Relaxed structures: amorphous SiO2/HfO2 with an oxide layer of 50% Ba and 50% Cs

Each slab has the added oxide between SiO2 below and HfO2 above. Learned potentials melted, quenched and relaxed it. DFT then relaxed only its middle, for up to 12 steps.

A slab (Ba4Cs4Hf24O102Si24), relaxed in r2SCAN:
158
Lattice="10.5 0 0 0 10.5 0 0 0 30" pbc="T T F"
O 4.544 0.043 5.338
O 7.251 0.693 5.255
O 0.292 7.362 5.286
O 1.915 9.595 5.41
O 9.718 9.804 5.371
O 3.735 7.748 5.48
O 5.562 2.706 5.728
O 0.119 4.393 5.703
Si 5.759 1.071 5.892
Si 0.486 8.895 5.855
Si 3.477 9.357 5.861
Si 8.717 0.44 5.987
O 9.642 1.796 5.985
O 4.323 5.068 5.985
Si 0.344 5.976 6.182
Si 3.5 6.407 6.442
Si 5.507 4.121 6.6
Si 10.071 3.192 6.697
O 6.832 5.11 6.732
O 1.92 6.02 6.66
O 9.479 6.137 7.112
O 5.866 0.78 7.488
O 8.721 3.647 7.462
O 0.529 8.757 7.489
O 3.595 9.379 7.489
O 8.28 10.356 7.458
Si 8.234 5.179 7.599
O 0.654 3.058 7.914
O 4.152 6.838 7.869
O 6.113 8.684 7.875
O 5.189 3.599 8.108
Si 6.819 10.139 8.141
Si 4.563 8.34 8.293
O 0.574 0.648 8.485
Si 0.458 9.596 8.861
Si 0.504 2.092 9.219
O 7.888 5.539 9.153
Si 5.233 2.96 9.555
O 9.663 9.022 9.671
O 7.031 10.35 9.697
O 1.708 9.247 9.836
O 9.53 2.205 9.884
O 6.798 2.816 9.887
O 4.482 8.47 9.908
O 4.321 1.623 9.953
O 1.754 2.603 10.102
O 4.156 3.933 10.339
Cs 2.223 6.077 10.379
Si 8.184 2.592 10.705
Si 3.232 2.598 10.768
Si 8.06 5.571 10.794
O 9.175 6.744 11.072
Si 9.491 8.348 11.156
O 8.537 4.077 11.301
Si 7.194 10.323 11.295
Si 4.554 8.807 11.521
Si 1.569 9.629 11.454
O 6.719 5.93 11.589
O 7.814 1.307 11.675
O 1.044 0.544 11.806
O 8.246 9.181 11.8
O 0.432 8.458 11.927
O 5.72 9.911 11.853
O 3.069 9.256 12.008
O 3.145 2.669 12.338
O 4.823 7.455 12.342
Si 5.659 6.131 12.846
O 4.603 4.93 12.859
Si 4.155 3.449 13.509
O 5.356 2.51 13.795
Cs 1.113 6.143 14.221
Ba 1.21 1.873 14.303
O 6.303 6.44 14.282
O 3.009 3.765 14.578
Cs 7.786 1.865 14.662
O 10.25 3.747 14.895
O 8.876 6.4 15.165
Si 7.353 6.12 15.585
O 7.363 4.515 15.93
Cs 4.916 8.884 16.26
O 0.566 0.695 16.407
Hf 9.38 4.502 16.433
O 6.918 6.925 16.921
Ba 3.408 4.384 16.967
Ba 0.713 8.713 17.049
O 0.198 5.853 17.121
O 3.007 7.164 17.334
O 9.338 2.744 17.449
O 4.676 2.502 17.977
Hf 0.163 1.444 18.2
Ba 6.976 1.494 18.179
O 1.874 2.593 18.58
O 1.892 -0.001 18.738
O 9.204 0.065 18.662
O 8.658 5.131 18.787
O 5.009 10.455 18.781
O 5.205 5.329 18.851
O 5.285 7.806 18.906
Hf 3.519 1.361 19.096
O 1.898 5.231 19.063
Hf 10.489 6.257 19.07
Hf 7.002 6.678 19.058
O 9.086 7.751 19.086
Hf 3.482 6.777 19.219
O 1.287 7.786 19.457
O 10.342 2.8 20.144
O 6.97 2.97 20.155
Hf 8.716 9.474 20.322
Hf 1.717 3.804 20.383
Hf 8.688 3.939 20.448
Hf 5.254 4.106 20.428
Hf 5.341 9.278 20.361
O 3.591 2.86 20.507
O 7.094 8.148 20.472
Hf 1.877 9.428 20.465
O 3.544 8.221 20.623
O 7.082 0.118 20.783
O 3.51 0.22 20.898
O 10.467 5.291 20.871
O 3.601 5.397 20.931
O 7.006 5.438 20.851
O 0.051 10.261 20.933
O 1.787 4.191 22.532
O 5.287 4.189 22.53
O 8.784 4.191 22.533
O 1.789 9.442 22.529
O 5.285 9.438 22.531
O 8.784 9.441 22.528
O 1.787 1.468 22.725
O 5.286 1.465 22.726
O 8.786 1.467 22.724
O 1.786 6.716 22.724
O 5.286 6.713 22.725
O 8.785 6.716 22.725
Hf 0.036 0.353 23.012
Hf 3.535 0.351 23.016
Hf 7.035 0.35 23.016
Hf 0.035 5.602 23.016
Hf 3.535 5.6 23.014
Hf 7.035 5.6 23.016
Hf 1.788 2.936 24.116
Hf 5.287 2.935 24.114
Hf 8.786 2.936 24.116
Hf 1.787 8.186 24.112
Hf 5.286 8.184 24.114
Hf 8.786 8.187 24.112
O 0.036 1.788 24.54
O 3.536 1.786 24.543
O 7.037 1.786 24.542
O 0.036 4.23 24.489
O 3.537 4.227 24.487
O 7.034 4.227 24.488
O 0.036 7.039 24.54
O 3.535 7.036 24.539
O 7.036 7.036 24.541
O 0.035 9.479 24.482
O 3.535 9.477 24.488
O 7.037 9.477 24.487

A slab (Ba4Cs4Hf24O102Si24), relaxed in r2SCAN:
158
Lattice="10.5 0 0 0 10.5 0 0 0 30" pbc="T T F"
O 6.674 5.241 5.382
O 9.338 4.465 5.523
O 5.724 2.921 5.626
O 8.583 6.984 5.612
O 5.652 0.36 5.756
O 3.814 4.537 5.837
O 7.84 9.416 5.85
O 0.932 2.723 5.899
O 0.122 8.522 5.854
Si 8.158 5.497 6.012
O 5.369 8.294 6.002
O 1.144 0.239 6.097
Si 5.435 4.437 6.081
O 3.397 1.702 6.189
O 3.029 6.829 6.218
Si 9.041 8.372 6.268
Si 5.002 1.686 6.372
Si 6.322 9.556 6.416
Si 0.051 3.935 6.476
Si 1.845 1.586 6.599
O 1.177 5.092 6.699
O 2.973 9.179 6.743
Si 1.333 9.261 6.7
Si 2.759 5.348 6.8
Si 4.019 7.942 6.834
O 5.596 4.886 7.643
O 8.157 5.403 7.639
O 5.412 1.902 7.917
O 9.838 3.473 7.871
O 8.956 8.503 7.89
O 6.14 9.698 8.034
O 1.737 1.59 8.219
O 4.577 7.365 8.271
O 0.969 8.95 8.257
O 3.217 5.222 8.383
Si 8.679 4.283 8.69
Si 4.744 5.787 8.696
Si 9.995 9.21 8.902
O 9.903 0.354 8.952
O 7.448 3.324 9.148
Si 6.249 2.266 9.262
Si 0.785 1.15 9.518
Si 5.951 10.009 9.642
O 6.851 0.867 9.838
O 9.408 4.865 9.984
O 5.089 5.554 10.215
O 9.788 8.48 10.291
O 4.495 10.377 10.296
O 0.813 2.526 10.381
O 5.27 2.891 10.371
O 6.51 8.762 10.492
O 1.175 0.042 10.677
O 3.029 4.115 10.927
O 7.669 6.464 10.863
Cs 2.414 7.109 10.899
Si 4.636 4.2 11.049
Si 8.839 5.422 11.406
Si 1.945 2.978 11.498
Si 7.012 7.721 11.614
O 3.042 1.738 11.712
Si 4.013 0.396 11.838
Si 9.754 8.083 11.846
O 9.994 6.49 11.995
Si 1.337 10.229 12.312
O 8.268 8.452 12.436
O 2.913 9.761 12.365
O 8.374 4.433 12.508
O 5.248 4.486 12.506
Cs 8.049 1.704 12.618
O 0.476 8.815 12.575
O 5.898 7.222 12.651
O 1.329 3.547 12.817
O 5.155 0.593 12.904
Si 5.143 5.937 13.384
O 0.864 0.685 13.46
O 3.598 6.195 13.483
Ba 3.252 3.409 14.334
O 5.935 5.585 14.748
Cs 8.855 5.836 14.853
Cs 1.81 7.092 15.29
Ba 5.176 0.118 15.642
O 6.029 2.642 15.738
Ba 1.199 0.349 16.053
O 3.227 1.856 16.331
Hf 5.662 4.399 16.386
O 3.685 5.093 16.57
O 3.041 9.318 16.564
O 7.425 4.662 17.249
Ba 8.37 2.107 17.482
O 7.151 10.359 17.945
O 9.908 10.401 18.064
O 9.924 4.171 18.156
O 2.109 7.149 18.19
O 9.836 7.317 18.227
O 4.558 0.23 18.305
Hf 3.49 2.043 18.273
O 4.917 3.719 18.259
O 4.615 7.245 18.319
O 7.32 7.342 18.253
Hf 3.342 8.877 18.463
O 1.919 0.902 18.642
Hf 3.294 5.504 18.562
Hf 8.58 5.689 18.583
O 2.251 3.612 18.7
Hf 8.455 8.989 18.664
O 7.072 2.064 19.647
Hf 5.973 0.256 19.742
Hf 0.48 0.204 19.773
Hf 0.564 3.927 19.779
Hf 0.731 7.296 19.761
Hf 5.939 7.275 19.824
O 1.794 9.059 19.814
Hf 5.981 3.685 19.945
O 7.107 5.4 19.941
O 1.79 5.59 20.071
O 10.181 2.062 20.203
O 4.598 8.992 20.244
O 7.112 9.05 20.169
O 4.539 2.032 20.264
O 4.566 5.5 20.251
O 9.777 5.595 20.3
O 9.771 9.003 20.296
O 0.48 0.278 21.941
O 5.728 0.27 21.936
O 0.474 3.787 21.938
O 5.722 3.773 21.931
O 0.482 7.292 21.948
O 5.73 7.268 21.939
O 3.199 0.276 22.133
O 8.449 0.277 22.137
O 3.193 3.776 22.124
O 8.446 3.782 22.131
O 3.2 7.279 22.136
O 8.452 7.281 22.143
Hf 4.31 2.027 22.413
Hf 9.559 2.031 22.418
Hf 4.313 5.525 22.415
Hf 9.564 5.531 22.427
Hf 4.315 9.027 22.42
Hf 9.568 9.031 22.432
Hf 1.726 0.28 23.526
Hf 6.975 0.275 23.524
Hf 1.725 3.78 23.521
Hf 6.971 3.775 23.52
Hf 1.731 7.281 23.531
Hf 6.976 7.274 23.528
O 0.425 2.039 23.892
O 2.869 2.03 23.943
O 5.674 2.026 23.89
O 8.116 2.028 23.943
O 0.433 5.535 23.901
O 2.875 5.526 23.942
O 5.678 5.519 23.893
O 0.431 9.039 23.912
O 2.875 9.031 23.948
O 5.679 9.023 23.897
O 8.121 5.524 23.952
O 8.121 9.028 23.954

A slab (Ba4Cs4Hf24O102Si24), relaxed in r2SCAN:
158
Lattice="10.5 0 0 0 10.5 0 0 0 30" pbc="T T F"
O 9.456 5.36 5.339
O 4.896 7.964 5.335
O 6.75 5.894 5.361
O 4.37 0.25 5.636
O 0.571 7.324 5.636
O 1.628 4.806 5.721
O 2.514 9.02 5.737
O 4.18 5.397 5.793
Si 5.356 6.507 5.954
O 6.089 2.103 6.102
O 3.513 2.834 6.08
Si 0.357 5.767 6.074
Si 4.083 9.208 6.059
O 0.042 10.028 6.089
Si 8.049 5.33 6.166
Si 1.043 8.726 6.296
Si 3.06 4.377 6.394
Si 4.574 1.642 6.453
O 7.927 3.803 6.674
O 8.487 1.21 6.871
Si 7.349 2.369 7.083
Si 9.803 0.37 7.293
O 8.207 6.273 7.486
O 5.62 6.753 7.537
O 4.476 9.098 7.64
O 0.142 5.611 7.695
O 1.114 8.47 7.888
O 0.369 1.413 7.998
O 2.906 4.525 8.017
O 4.504 1.344 8.058
O 9.441 9.755 8.422
Si 4.758 7.742 8.474
O 6.78 2.412 8.619
Si 9.351 6.058 8.6
O 3.315 7.041 8.64
Si 0.017 8.71 9.046
Si 5.648 1.413 9.242
Si 2.882 5.594 9.204
O 9.706 7.382 9.423
Si 0.015 1.903 9.514
O 8.825 4.995 9.634
O 6.307 10.484 9.689
O 8.987 2.441 9.816
O 0.656 3.388 9.822
O 5.437 8.049 9.902
O 0.996 9.06 10.288
Si 9.634 3.835 10.366
O 4.937 2 10.576
O 0.104 0.838 10.702
O 2.565 0.889 10.67
O 2.72 5.308 10.691
Si 5.797 9.386 10.819
Si 1.355 10.409 11.112
Si 3.956 1.07 11.545
O 4.455 10.019 11.458
O 9.829 4.205 11.873
O 6.698 9.02 12.087
Cs 5.205 4.625 12.486
O 1.513 10.06 12.67
O 9.073 6.578 12.82
O 3.774 1.727 12.963
Ba 1.649 3.277 13.237
Si 9.122 4.961 13.183
O 9.644 9.253 13.207
O 7.714 4.296 13.448
Cs 2.66 7.305 13.618
O 10.436 1.334 13.783
Si 9.079 7.855 13.828
Si 6.393 9.19 13.782
Si 0.282 10.298 13.771
O 6.633 0.187 14.305
O 10.231 4.636 14.271
O 4.967 8.693 14.277
O 7.577 8.139 14.357
Ba 8.22 2.087 14.955
O 3.296 4.683 14.954
O 10.128 7.443 15.016
O 0.801 9.752 15.217
Ba 4.275 0.745 15.574
Si 0.339 8.457 16.146
Cs 7.497 5.392 16.202
Ba 0.74 4.857 16.502
O 5.562 3.023 16.619
Hf 3.964 4.185 16.744
O 1.696 7.78 16.685
O 9.42 3.092 16.845
O 2.593 2.779 16.883
O 9.69 8.669 17.225
Cs 5.986 8.355 17.372
O 3.686 5.931 18.055
O 4.312 1.087 18.532
O 0.583 1.175 18.635
O 7.615 1.268 18.57
O 7.524 3.873 18.594
Hf 9.332 2.661 18.738
O 0.74 3.647 18.738
O 0.542 6.282 18.654
O 7.915 6.644 18.663
Hf 2.377 7.474 18.684
O 4.123 3.601 18.788
Hf 5.943 2.603 18.887
Hf 2.35 2.412 18.982
O 3.621 8.927 18.968
Hf 9.565 7.69 19.063
O 0.969 8.725 19.486
O 6.085 9.403 19.95
O 9.113 9.369 20.04
Hf 4.343 10.366 20.116
Hf 0.452 0 20.198
Hf 7.576 0.12 20.245
Hf 4.184 5.134 20.225
Hf 7.558 5.28 20.154
O 9.333 4.067 20.292
Hf 0.646 5.006 20.27
O 5.896 3.972 20.421
O 2.394 0.956 20.549
O 2.414 3.867 20.524
O 5.789 6.435 20.642
O 2.472 6.5 20.552
O 9.37 1.338 20.671
O 5.876 1.375 20.656
O 9.457 6.543 20.752
O 0.63 0.108 22.322
O 4.14 0.108 22.324
O 7.631 0.107 22.327
O 0.631 5.359 22.323
O 4.138 5.359 22.325
O 7.631 5.356 22.326
O 0.63 2.632 22.515
O 4.133 2.634 22.517
O 7.63 2.632 22.523
O 0.632 7.883 22.515
O 4.135 7.883 22.518
O 7.633 7.882 22.52
Hf 2.382 1.52 22.806
Hf 5.881 1.516 22.811
Hf 9.38 1.517 22.809
Hf 2.383 6.769 22.806
Hf 5.883 6.767 22.81
Hf 9.381 6.768 22.808
Hf 0.632 4.103 23.904
Hf 4.133 4.103 23.907
Hf 7.631 4.103 23.91
Hf 0.634 9.353 23.905
Hf 4.136 9.353 23.907
Hf 7.634 9.352 23.909
O 2.384 0.146 24.275
O 5.883 0.143 24.285
O 9.382 0.145 24.282
O 2.38 2.955 24.33
O 5.879 2.953 24.337
O 9.383 2.955 24.334
O 2.381 5.395 24.276
O 5.881 5.393 24.283
O 9.38 5.395 24.281
O 2.383 8.205 24.332
O 5.884 8.202 24.336
O 9.385 8.205 24.332

A slab (Ba4Cs4Hf24O102Si24), relaxed in r2SCAN:
158
Lattice="10.5 0 0 0 10.5 0 0 0 30" pbc="T T F"
O 3.771 7.743 5.255
O 9.585 5.311 5.359
O 9.933 0.17 5.533
O 9.465 2.635 5.482
O 1.26 6.575 5.532
O 5.697 9.625 5.536
O 1.648 9.165 5.633
O 7.476 1.032 5.896
O 9.752 8.157 5.912
O 6.062 6.858 6.026
Si 2.315 7.725 5.952
Si 5.131 8.196 6.042
Si 10.224 6.617 6.097
Si 9.016 1.282 6.25
O 4.958 1.707 6.233
Si 0.182 9.459 6.249
Si 9.757 3.975 6.287
Si 6.038 0.501 6.359
O 5.662 4.224 6.601
O 0.708 3.971 7.004
Si 4.71 3.021 7.171
O 3.136 3.356 7.199
Si 5.891 5.716 7.201
O 8.655 4.036 7.476
O 2.402 7.455 7.562
O 4.741 8.423 7.613
O 9.818 6.382 7.668
O 0.458 9.829 7.825
O 6.136 0.165 7.919
O 9.345 1.273 7.87
Si 1.774 3.389 8.069
O 4.539 5.926 8.092
O 7.151 5.95 8.19
Si 8.667 5.42 8.309
Si 3.788 7.325 8.369
O 1.317 1.88 8.5
Si 0.189 0.711 8.659
O 5.104 2.772 8.715
Si 5.481 1.059 9.128
O 1.73 4.515 9.254
O 4.055 0.506 9.579
O 8.895 5.868 9.915
O 3.171 6.824 9.854
O 7.886 8.525 10.032
O 10.465 8.061 10.088
O 10.406 0.272 10.177
O 6.54 0.548 10.278
Si 2.563 5.408 10.344
O 5.231 8.555 10.349
Si 9.007 7.431 10.491
O 2.175 9.598 10.54
Si 6.56 9.355 10.624
Si 0.602 9.393 10.756
O 3.599 4.255 10.895
Si 3.293 0.208 10.994
O 2.627 1.71 11.216
Cs 7.424 3.237 11.694
O 1.745 5.83 11.728
Si 3.214 3.02 11.903
O 8.982 7.396 12.139
O 6.771 9.409 12.236
O 0.293 9.31 12.339
O 3.942 10.358 12.393
O 4.524 2.91 12.86
O 1.962 3.488 12.88
Ba 4.508 7.918 12.904
Si 2.092 5.095 13.151
Si 9.66 8.473 13.167
O 3.673 5.342 13.531
Si 7.132 10.089 13.677
O 8.726 9.665 13.785
O 6.95 1.154 13.876
Si 4.8 4.154 14.021
O 6.25 4.75 13.958
O 1.211 5.461 14.418
O 10.219 7.837 14.5
Cs 0.93 0.47 14.737
O 6.287 9.249 14.78
Ba 4.471 0.796 14.885
O 2.485 8.466 14.875
O 4.303 3.481 15.384
Hf 1.344 7.111 15.595
Cs 8.217 3.172 15.711
Ba 8.527 8.749 16.446
Ba 2.041 3.793 16.562
O 10.236 6.624 16.848
O 2.693 6.251 16.893
O 2.889 1.289 16.992
O 9.684 0.445 17.14
Cs 5.947 5.83 17.195
O 8.62 4.612 18.356
O 4.357 7.812 18.635
O 0.986 2.529 18.693
O 8.258 7.511 18.687
O 4.691 2.609 18.763
Hf 9.823 6.18 18.761
Hf 2.672 6.704 18.833
O 0.97 7.818 18.803
Hf 9.956 1.075 18.92
Hf 2.826 1.367 18.899
O 7.962 1.975 18.868
O 1.178 5.16 18.929
Hf 6.128 1.225 19.295
O 1.366 0.102 19.471
O 6.63 9.809 19.52
O 4.272 0.159 19.676
O 3.504 5.273 19.956
Hf 8.165 3.758 20.139
O 9.483 9.989 20.072
O 6.417 4.706 20.156
Hf 8.027 8.55 20.332
Hf 4.715 8.769 20.261
Hf 0.928 3.746 20.365
Hf 4.683 3.848 20.429
Hf 0.837 8.933 20.408
O 9.753 4.931 20.595
O 9.857 2.381 20.759
O 2.768 2.613 20.753
O 2.77 7.984 20.768
O 6.262 2.207 20.919
O 9.822 7.573 20.87
O 6.279 7.658 20.922
O 1.048 3.596 22.5
O 4.553 3.595 22.494
O 8.052 3.596 22.497
O 1.053 8.847 22.51
O 4.555 8.848 22.51
O 8.056 8.85 22.512
O 1.052 1.069 22.698
O 4.553 1.068 22.697
O 8.053 1.069 22.705
O 1.054 6.321 22.698
O 4.554 6.321 22.693
O 8.053 6.323 22.699
Hf 2.803 2.185 22.98
Hf 6.302 2.184 22.982
Hf 9.802 2.187 22.986
Hf 2.804 7.438 22.991
Hf 6.303 7.439 22.99
Hf 9.804 7.439 22.992
Hf 1.052 4.849 24.084
Hf 4.553 4.848 24.079
Hf 8.051 4.848 24.082
Hf 1.052 10.103 24.093
Hf 4.552 10.102 24.094
Hf 8.053 10.101 24.097
O 2.804 3.556 24.45
O 6.299 0.749 24.518
O 2.802 0.752 24.515
O 9.803 0.751 24.519
O 6.301 3.554 24.451
O 9.799 3.556 24.457
O 2.804 5.997 24.512
O 6.3 5.995 24.512
O 9.802 5.996 24.512
O 2.803 8.809 24.464
O 6.304 8.806 24.466
O 9.805 8.808 24.468

A slab (Ba4Cs4Hf24O102Si24), relaxed in r2SCAN:
158
Lattice="10.5 0 0 0 10.5 0 0 0 30" pbc="T T F"
O 0.125 0.099 5.157
O 0.422 7.996 5.215
O 2.744 9.601 5.364
O 8.546 9.056 5.461
O 8.246 1.367 5.582
Si 1.164 9.407 5.623
O 8.871 6.288 5.724
O 7.656 3.997 5.766
Si 9.131 0.048 5.864
Si 9.46 7.758 5.945
O 4.395 0.877 6.314
O 6.388 6.367 6.301
O 4.925 8.612 6.379
Si 7.702 5.45 6.5
Si 3.871 9.848 6.549
Si 7.792 2.586 6.571
O 3.899 6.18 7.021
O 3.931 3.467 7.125
Si 5.206 7.167 7.062
O 6.352 2.299 7.225
O 1.158 9.436 7.235
Si 4.771 2.083 7.357
O 9.299 10.493 7.494
O 9.624 7.905 7.58
O 8.867 2.793 7.782
Si 3.706 4.853 7.957
Si 10.282 9.322 8.041
O 7.91 5.144 8.106
O 3.472 9.816 8.137
O 5.641 7.363 8.627
O 2.251 5.004 8.656
O 4.45 1.598 8.87
Si 8.786 3.986 8.893
O 10.291 4.472 9.14
O 4.843 4.936 9.152
Si 3.832 0.167 9.473
O 10.331 9.243 9.646
Si 1.047 5.299 9.696
Si 5.373 6.326 9.833
O 0.697 6.872 9.805
O 2.415 0.623 10.213
O 8.085 3.72 10.264
Ba 7.345 9.932 10.393
O 4.847 9.955 10.427
O 6.696 6.141 10.748
O 4.218 6.876 10.831
Si 0.266 8.02 10.937
O 1.502 4.696 11.155
O 6.821 1.688 11.253
O 1.498 8.964 11.521
Si 1.747 0.046 11.579
Cs 4.204 2.91 11.601
Si 7.708 2.919 11.613
O 9.249 8.287 11.628
O 0.372 0.798 12.008
Si 6.852 5.678 12.313
O 0.55 6.858 12.278
O 9.086 2.668 12.437
Si 4.149 6.916 12.445
O 6.869 4.071 12.472
Si 1.371 5.515 12.575
O 2.909 0.328 12.734
O 2.931 6.01 12.97
O 8.192 6.241 12.988
O 8.371 0.31 13.088
Si 9.706 1.29 13.079
O 5.5 6.22 13.054
Si 8.759 7.796 13.136
O 3.981 8.369 13.095
O 7.281 8.583 13.261
O 5.556 0.02 13.372
Si 4.026 9.941 13.565
O 0.949 4.756 13.898
Si 7.104 10.106 13.87
O 9.656 8.027 14.413
O 10.312 1.51 14.512
Ba 2.089 2.612 14.888
Ba 1.555 7.565 15.062
O 3.547 9.956 15.088
Cs 8.846 4.094 15.297
O 7.123 10.236 15.444
O 4.574 3.19 15.652
Cs 5.628 7.698 15.948
Ba 5.149 0.793 16.635
Cs 9.749 10.08 16.687
Hf 5.127 4.244 17.131
O 6.774 5.514 17.244
O 3.599 5.634 17.158
O 1.623 2.217 17.281
O 6.496 2.719 17.589
O 1.845 7.831 17.682
O 9.234 7.263 18.678
O 4.006 3.593 18.771
Hf 2.655 6.158 18.825
O 9.006 4.044 18.892
Hf 7.826 5.85 18.913
O 3.236 0.524 18.984
O 8.546 0.904 18.963
Hf 2.219 2.501 19.017
O 3.968 7.801 18.986
Hf 7.511 2.576 19.249
Hf 2.279 9.078 19.202
O 1.417 4.518 19.453
O 0.449 9.736 19.645
O 6.603 4.429 19.895
O 6.711 7.023 19.999
O 5.828 9.671 20.146
O 0.64 2.12 20.236
O 1.452 7.37 20.165
O 5.92 2.046 20.386
Hf 9.995 7.759 20.412
Hf 9.714 0.597 20.49
Hf 10.203 4.01 20.501
Hf 4.569 0.572 20.588
Hf 4.847 3.941 20.601
Hf 5.126 7.871 20.576
O 3.874 5.784 20.706
O 9.203 5.838 20.935
O 3.44 2.404 21.056
O 8.764 2.483 21.074
O 8.855 9.333 21.101
O 3.371 9.353 21.067
O 4.741 0.614 22.68
O 9.993 0.615 22.691
O 4.741 4.121 22.684
O 9.992 4.118 22.692
O 4.74 7.614 22.681
O 9.993 7.612 22.691
O 2.214 0.614 22.877
O 7.466 0.615 22.881
O 2.212 4.118 22.872
O 7.467 4.116 22.882
O 2.211 7.612 22.878
O 7.465 7.616 22.884
Hf 3.33 2.367 23.159
Hf 8.583 2.365 23.172
Hf 3.332 5.865 23.164
Hf 8.583 5.867 23.175
Hf 3.329 9.363 23.161
Hf 8.581 9.366 23.174
Hf 0.748 0.613 24.272
Hf 5.991 0.614 24.266
Hf 0.749 4.114 24.273
Hf 5.995 4.115 24.269
Hf 0.746 7.612 24.276
Hf 5.991 7.615 24.27
O 4.698 2.366 24.634
O 9.953 2.365 24.646
O 4.697 5.874 24.643
O 4.698 9.366 24.634
O 9.954 9.367 24.645
O 1.896 2.367 24.689
O 7.14 2.365 24.693
O 1.895 5.86 24.696
O 7.139 5.864 24.697
O 9.95 5.871 24.652
O 1.896 9.362 24.695
O 7.14 9.366 24.697

A slab (Ba4Cs4Hf24O102Si24), relaxed in r2SCAN:
158
Lattice="10.5 0 0 0 10.5 0 0 0 30" pbc="T T F"
O 7.008 1.477 5.245
O 7.602 4.289 5.278
O 7.91 9.407 5.33
O 3.692 1.853 5.445
O 3.615 4.779 5.546
O 8.846 6.849 5.503
O 2.352 7.379 5.621
O 5.194 10.15 5.649
O 0.074 8.82 5.854
O 2.514 9.981 5.947
Si 6.789 10.482 5.889
Si 7.038 2.917 6.015
Si 9.007 8.393 6.056
Si 3.836 0.393 6.199
Si 3.943 3.288 6.2
Si 7.943 5.652 6.15
Si 1.629 8.667 6.342
Si 2.973 6.073 6.368
O 6.534 6.389 6.463
O 5.534 3.272 6.556
O 1.665 5.462 7.119
O 8.116 2.613 7.181
O 2.869 3.189 7.429
O 4.109 6.675 7.374
O 8.678 5.124 7.514
O 6.96 10.434 7.51
O 0.127 3.354 7.733
O 8.649 8.45 7.654
O 3.984 0.674 7.805
Si 5.672 6.67 7.794
Si 1.584 4.051 7.897
Si 9.042 3.619 8.029
O 1.655 8.47 7.968
Si 7.398 9.168 8.43
O 6.181 8.06 8.49
O 5.913 5.393 8.762
Si 3.81 0.699 9.392
O 1.831 4.464 9.451
Si 1.903 8.917 9.5
O 8.844 3.434 9.622
O 2.388 10.458 9.691
O 5.129 0.037 10.049
O 3.188 8.074 9.987
O 7.562 9.554 9.972
O 3.704 2.14 10.066
Si 5.79 5.247 10.374
O 0.586 8.737 10.416
O 5.555 3.749 10.916
O 4.505 6.09 10.88
Si 6.242 9.785 10.925
Si 1.704 4.365 11.049
O 7.064 5.933 11.025
Si 9.376 3.26 11.15
Si 4.112 7.608 11.212
O 0.501 3.279 11.291
Si 4.283 2.835 11.437
O 9.198 7.215 11.441
O 5.459 8.476 11.484
O 8.877 1.843 11.745
O 1.402 5.814 11.714
Si 10.188 8.438 11.748
O 3.02 3.828 11.812
O 8.925 4.531 12.032
Si 8.261 6.05 12.116
O 6.89 0.061 12.172
O 9.45 9.801 12.246
Si 8.409 0.538 12.645
O 3.238 7.624 12.561
O 4.605 1.942 12.685
Si 1.848 6.807 12.947
Cs 1.653 0.864 12.986
O 0.699 7.995 12.96
O 7.853 6.325 13.604
Cs 5.257 5.261 14.068
O 8.293 0.836 14.182
O 2.13 6.121 14.332
Ba 5.489 0.533 14.787
Cs 9.073 3.881 14.954
O 3.058 10.169 15.299
Cs 8.509 8.43 15.527
O 1.179 2.11 15.864
Ba 2.387 4.311 16.219
Ba 2.717 7.856 16.306
O 4.209 2.087 16.594
O 0.225 5.762 16.604
Hf 2.396 0.845 16.698
O 4.566 5.845 16.834
O 5.728 9.282 16.808
O 0.986 10.007 17.473
Ba 10.165 2.337 18.158
O 8.657 4.473 18.328
Hf 10.147 5.914 18.389
O 3.599 0.191 18.456
O 8.973 7.676 18.504
O 8.965 0.173 18.588
O 2.251 2.097 18.571
Hf 4.561 2.293 18.552
O 3.512 4.13 18.639
Hf 5.182 9.472 18.598
Hf 4.793 5.654 18.73
O 4.038 7.698 18.727
O 1.108 7.396 18.892
Hf 10.369 9.192 18.9
O 6.091 0.933 19.014
O 5.97 3.765 18.984
O 0.812 4.582 19.236
O 6.517 6.133 19.78
Hf 7.656 4.247 19.996
O 6.617 9.102 19.975
Hf 7.729 0.438 20.093
Hf 2.407 0.664 20.209
Hf 2.227 3.718 20.204
Hf 7.852 7.547 20.221
Hf 2.636 7.773 20.198
O 1.258 9.508 20.293
O 8.416 2.362 20.404
O 3.852 2.225 20.616
O 9.005 5.832 20.633
O 3.477 5.875 20.562
O 1.079 2.134 20.693
O 9.08 9.266 20.687
O 3.788 9.402 20.692
O 2.573 0.58 22.296
O 7.823 0.563 22.295
O 2.574 4.074 22.289
O 7.823 4.064 22.29
O 2.573 7.582 22.292
O 7.823 7.566 22.293
O 5.103 0.571 22.488
O 10.353 0.573 22.491
O 5.102 4.071 22.485
O 10.352 4.071 22.491
O 5.102 7.574 22.487
O 10.351 7.576 22.492
Hf 3.987 2.321 22.774
Hf 9.238 2.32 22.776
Hf 3.991 5.823 22.77
Hf 9.24 5.82 22.776
Hf 3.986 9.323 22.777
Hf 9.236 9.323 22.779
Hf 1.323 0.576 23.882
Hf 6.572 0.566 23.879
Hf 1.328 4.073 23.877
Hf 6.575 4.066 23.875
Hf 1.325 7.576 23.879
Hf 6.574 7.566 23.878
O 7.867 2.314 24.247
O 2.624 5.826 24.243
O 7.872 5.81 24.248
O 0.178 2.325 24.307
O 2.621 2.329 24.251
O 5.426 2.319 24.302
O 0.183 5.825 24.302
O 5.43 5.819 24.299
O 0.176 9.328 24.308
O 2.619 9.327 24.252
O 5.425 9.319 24.305
O 7.867 9.311 24.253
